Relaxed structures: P4/mmm TaRu(101) on Fd-3m HfW2(110)

3 cells of TaRu(101) on 1 of HfW2(110), with [1-1-1] along [1-10]; the film is strained by +1.4% and −4.0% in the plane and +1.4% along its normal. The learned potential PET-MAD placed the film on the substrate, for up to three pairs of terminations. DFT then relaxed up to 6 Å on each side of the interface, with the rest of the substrate held and the rest of the film rigid, and the same atoms of each slab alone.

The interface (10 Hf, 18 Ru, 18 Ta and 20 W atoms), relaxed in r2SCAN+rVV10:
66
Lattice="5.3444 0 0 0 7.5581 0 0 0 38.4" pbc="T T F"
W 1.34 4.725 6.593
W 4.012 4.725 6.595
Hf 0.001 1.947 6.673
Hf 2.67 7.497 6.672
W 2.676 2.828 7.751
W 0.001 6.617 7.75
W 1.336 0.944 9.144
W 4.008 0.945 9.145
Hf 0.002 3.809 9.149
Hf 2.672 5.635 9.149
W 2.673 2.828 10.511
W 0 6.619 10.511
Hf 2.672 0 11.83
Hf 0 1.89 11.83
W 1.336 4.724 11.83
W 4.008 4.724 11.83
W 2.672 2.834 13.166
W 0 6.613 13.166
W 1.335 0.945 14.506
W 4.008 0.945 14.498
Hf 5.341 3.781 14.522
Hf 2.674 5.667 14.522
W 2.678 2.828 15.838
W 5.337 6.62 15.838
Hf 2.683 0.004 17.203
Hf 5.33 1.887 17.202
W 1.334 4.724 17.194
W 4.007 4.724 17.186
W 2.732 2.82 18.463
W 5.279 6.628 18.465
Ta 0.267 3.593 19.778
Ta 2.4 5.854 19.779
Ta 4.006 0.945 20.06
Ru 1.332 0.948 20.169
Ru 3.077 3.538 20.766
Ru 4.931 5.908 20.767
Ta 0.504 7.285 22.549
Ta 2.16 2.16 22.551
Ru 4.895 2.195 22.691
Ta 4.004 4.723 22.741
Ru 3.108 7.255 22.685
Ru 1.332 4.722 22.793
Ru 1.342 0.945 24.901
Ta 4.018 0.932 24.904
Ru 3.136 3.423 24.917
Ru 4.886 6.022 24.897
Ta 0.474 3.457 24.954
Ta 2.21 5.979 24.956
Ta 2.304 2.141 27.22
Ru 4.976 2.141 27.22
Ru 1.413 4.66 27.22
Ta 4.085 4.66 27.22
Ta 0.522 7.179 27.22
Ru 3.195 7.179 27.22
Ru 1.457 0.85 29.513
Ta 4.126 0.855 29.512
Ta 0.563 3.375 29.512
Ru 3.239 3.369 29.513
Ta 2.344 5.894 29.512
Ru 5.02 5.888 29.513
Ru 5.02 2.109 31.587
Ru 1.457 4.628 31.587
Ru 3.239 7.148 31.587
Ta 2.346 2.12 31.836
Ta 4.127 4.639 31.836
Ta 0.565 7.159 31.836

The slab of Fd-3m HfW2(110) alone (10 Hf and 20 W atoms), relaxed in r2SCAN+rVV10:
30
Lattice="5.3444 0 0 0 7.5581 0 0 0 25.6" pbc="T T F"
W 1.34 4.725 6.935
W 4.012 4.725 6.937
Hf 0.001 1.947 7.015
Hf 2.67 7.497 7.014
W 2.676 2.828 8.093
W 0.001 6.617 8.092
W 1.336 0.944 9.486
W 4.008 0.945 9.486
Hf 0.002 3.809 9.491
Hf 2.672 5.635 9.491
W 2.673 2.828 10.853
W 0 6.619 10.853
Hf 2.672 0 12.172
Hf 0 1.89 12.172
W 1.336 4.724 12.172
W 4.008 4.724 12.172
W 2.672 2.834 13.508
W 0 6.613 13.508
W 1.336 0.945 14.818
W 4.009 0.945 14.818
Hf 0 3.788 14.864
Hf 2.672 5.66 14.864
W 2.672 2.833 16.2
W 0.001 6.614 16.2
Hf 2.672 0.008 17.451
Hf 0 1.881 17.452
W 1.336 4.724 17.583
W 4.008 4.725 17.582
W 2.673 2.704 18.67
W 0.002 6.743 18.67

The strained slab of P4/mmm TaRu(101) alone (18 Ru and 18 Ta atoms), relaxed in r2SCAN+rVV10:
36
Lattice="5.3444 0 0 0 7.5581 0 0 0 25.6" pbc="T T F"
Ta 3.579 1.233 6.94
Ta 0.016 3.753 6.94
Ta 1.797 6.272 6.94
Ru 0.908 1.232 7.232
Ru 2.69 3.751 7.232
Ru 4.471 6.27 7.232
Ta 1.791 2.5 9.288
Ru 4.463 2.498 9.285
Ru 0.899 5.017 9.285
Ta 3.573 5.019 9.288
Ta 0.01 7.539 9.288
Ru 2.681 7.536 9.285
Ru 0.93 1.224 11.456
Ru 2.711 3.743 11.456
Ru 4.493 6.263 11.456
Ta 3.618 1.208 11.685
Ta 0.055 3.727 11.685
Ta 1.836 6.247 11.685
Ta 2.24 2.185 13.929
Ru 4.912 2.185 13.929
Ru 1.349 4.704 13.929
Ta 4.021 4.704 13.929
Ta 0.458 7.224 13.929
Ru 3.13 7.224 13.929
Ru 1.393 0.894 16.222
Ta 4.062 0.9 16.221
Ta 0.499 3.419 16.221
Ru 3.175 3.413 16.222
Ta 2.28 5.938 16.221
Ru 4.956 5.933 16.222
Ru 4.956 2.153 18.296
Ru 1.393 4.672 18.296
Ru 3.175 7.192 18.296
Ta 2.282 2.164 18.545
Ta 4.063 4.683 18.545
Ta 0.5 7.203 18.545

The interface (10 Hf, 18 Ru, 18 Ta and 20 W atoms), relaxed in r2SCAN+rVV10:
66
Lattice="5.3444 0 0 0 7.5581 0 0 0 40.32" pbc="T T F"
W 2.681 2.999 7.415
W 0.002 6.454 7.411
W 1.341 0.943 8.469
W 4.011 0.941 8.472
Hf 0.003 3.764 8.617
Hf 2.675 5.682 8.614
W 2.675 2.846 9.879
W 0.002 6.604 9.879
Hf 2.672 0.003 11.193
Hf 0 1.887 11.193
W 1.336 4.724 11.255
W 4.009 4.724 11.255
W 2.672 2.834 12.571
W 0 6.613 12.571
W 1.336 0.945 13.907
W 4.008 0.945 13.907
Hf 0 3.779 13.907
Hf 2.672 5.669 13.907
W 2.672 2.831 15.249
W 5.343 6.617 15.249
Hf 2.676 0 16.583
Hf 5.338 1.89 16.583
W 1.335 4.724 16.599
W 4.007 4.724 16.581
W 2.657 2.827 17.947
W 0.01 6.623 17.947
W 4.006 0.946 19.225
Hf 5.341 3.77 19.196
Hf 2.671 5.679 19.197
W 1.333 0.946 19.257
Ta 2.523 2.597 20.886
Ta 0.143 6.856 20.89
Ru 5.055 2.133 21.558
Ru 2.954 7.319 21.558
Ru 1.333 4.726 21.727
Ta 4.006 4.724 21.687
Ta 4.009 0.943 23.618
Ru 1.335 0.947 23.842
Ta 0.507 3.397 23.769
Ru 3.147 3.461 23.841
Ru 4.857 5.989 23.838
Ta 2.162 6.051 23.768
Ru 4.893 2.195 25.938
Ru 1.34 4.725 25.942
Ru 3.138 7.238 25.946
Ta 2.262 2.166 26.114
Ta 4.033 4.705 26.117
Ta 0.464 7.246 26.112
Ru 1.703 0.696 28.388
Ta 4.375 0.696 28.388
Ta 0.812 3.216 28.388
Ru 3.484 3.216 28.388
Ta 2.593 5.735 28.388
Ru 5.266 5.735 28.388
Ta 2.634 1.93 30.68
Ru 5.31 1.925 30.681
Ru 1.747 4.444 30.681
Ta 4.415 4.45 30.68
Ta 0.852 6.969 30.68
Ru 3.528 6.963 30.681
Ru 1.747 0.664 32.755
Ru 3.528 3.184 32.755
Ru 5.31 5.703 32.755
Ta 4.417 0.675 33.004
Ta 0.854 3.195 33.004
Ta 2.635 5.714 33.004

The slab of Fd-3m HfW2(110) alone (10 Hf and 20 W atoms), relaxed in r2SCAN+rVV10:
30
Lattice="5.3444 0 0 0 7.5581 0 0 0 25.6" pbc="T T F"
W 2.681 2.999 6.938
W 0.002 6.454 6.934
W 1.341 0.943 7.992
W 4.011 0.941 7.995
Hf 0.003 3.764 8.14
Hf 2.675 5.682 8.137
W 2.675 2.846 9.402
W 0.002 6.604 9.402
Hf 2.672 0.003 10.715
Hf 0 1.887 10.716
W 1.336 4.724 10.778
W 4.009 4.724 10.778
W 2.672 2.834 12.093
W 0 6.613 12.093
W 1.336 0.945 13.43
W 4.008 0.945 13.43
Hf 0 3.779 13.43
Hf 2.672 5.669 13.43
W 2.672 2.837 14.757
W 0 6.611 14.757
Hf 2.672 0.028 16.114
Hf 0 1.862 16.114
W 1.336 4.724 16.116
W 4.008 4.724 16.116
W 2.672 2.814 17.471
W 0 6.634 17.471
Hf 0 3.711 18.605
Hf 2.672 5.736 18.605
W 1.336 0.944 18.676
W 4.008 0.945 18.677

The interface (10 Hf, 18 Ru, 18 Ta and 20 W atoms), relaxed in r2SCAN+rVV10:
66
Lattice="5.3444 0 0 0 7.5581 0 0 0 40.32" pbc="T T F"
W 2.672 2.887 7.242
W 1.323 0.93 8.315
W 4.029 0.934 8.319
Hf 0.001 3.698 8.419
Hf 2.674 5.603 8.428
W 0.004 6.622 9.532
W 2.673 2.845 9.705
Hf 2.672 0.001 10.948
Hf 0.001 1.856 10.973
W 1.324 4.751 10.992
W 4.021 4.752 10.993
W 2.673 2.84 12.338
W 0 6.621 12.328
W 1.336 0.945 13.659
W 4.008 0.945 13.659
Hf 0 3.779 13.659
Hf 2.672 5.669 13.659
W 2.672 2.836 14.986
W 5.338 6.621 15.009
Hf 0.013 1.863 16.339
W 1.325 4.748 16.345
W 4.005 4.752 16.343
Hf 2.665 7.541 16.355
W 2.671 2.787 17.57
W 5.339 6.618 17.779
Hf 5.342 3.819 18.963
Hf 2.627 5.726 19.023
W 1.367 0.919 19.103
W 4.049 0.956 19.081
W 2.671 3.112 20.012
Ta 5.202 6.655 20.712
Ru 0.558 1.821 21.675
Ru 4.114 4.426 21.734
Ru 2.346 6.859 21.697
Ta 3.33 1.577 21.839
Ta 1.342 4.408 21.769
Ta 1.38 0.493 23.894
Ta 4.975 3.053 23.95
Ta 3.23 5.602 23.909
Ru 4.118 0.516 24.043
Ru 2.291 3.04 23.979
Ru 0.522 5.593 24.003
Ru 0.567 1.807 26.126
Ru 4.085 4.313 26.102
Ru 2.327 6.852 26.131
Ta 3.242 1.81 26.314
Ta 1.448 4.354 26.313
Ta 5.024 6.858 26.335
Ta 1.84 0.816 28.58
Ru 4.512 0.816 28.58
Ta 0.059 3.335 28.58
Ru 2.731 3.335 28.58
Ru 0.95 5.855 28.58
Ta 3.622 5.855 28.58
Ru 0.994 2.107 30.873
Ta 3.662 2.101 30.872
Ta 1.881 4.621 30.872
Ru 4.557 4.627 30.873
Ta 0.099 7.14 30.872
Ru 2.775 7.146 30.873
Ru 4.556 0.848 32.947
Ru 2.775 3.367 32.947
Ru 0.994 5.887 32.947
Ta 1.882 0.837 33.196
Ta 0.101 3.356 33.196
Ta 3.664 5.876 33.196

The slab of Fd-3m HfW2(110) alone (10 Hf and 20 W atoms), relaxed in r2SCAN+rVV10:
30
Lattice="5.3444 0 0 0 7.5581 0 0 0 25.92" pbc="T T F"
W 2.672 2.887 6.544
W 1.323 0.93 7.617
W 4.029 0.934 7.62
Hf 0.001 3.698 7.721
Hf 2.674 5.603 7.729
W 0.004 6.622 8.833
W 2.673 2.845 9.007
Hf 2.672 0.001 10.25
Hf 0.001 1.856 10.274
W 1.324 4.751 10.294
W 4.021 4.752 10.295
W 2.673 2.84 11.64
W 0 6.621 11.63
W 1.336 0.945 12.96
W 4.008 0.945 12.96
Hf 0 3.779 12.96
Hf 2.672 5.669 12.96
W 2.672 2.828 14.283
W 0 6.622 14.309
Hf 0 1.867 15.638
W 1.332 4.729 15.635
W 4.013 4.729 15.635
Hf 2.672 7.552 15.662
W 2.672 2.813 16.937
W 0 6.65 17.052
Hf 0 3.698 18.199
Hf 2.673 5.607 18.217
W 1.32 0.929 18.312
W 4.025 0.929 18.312
W 2.672 2.864 19.419
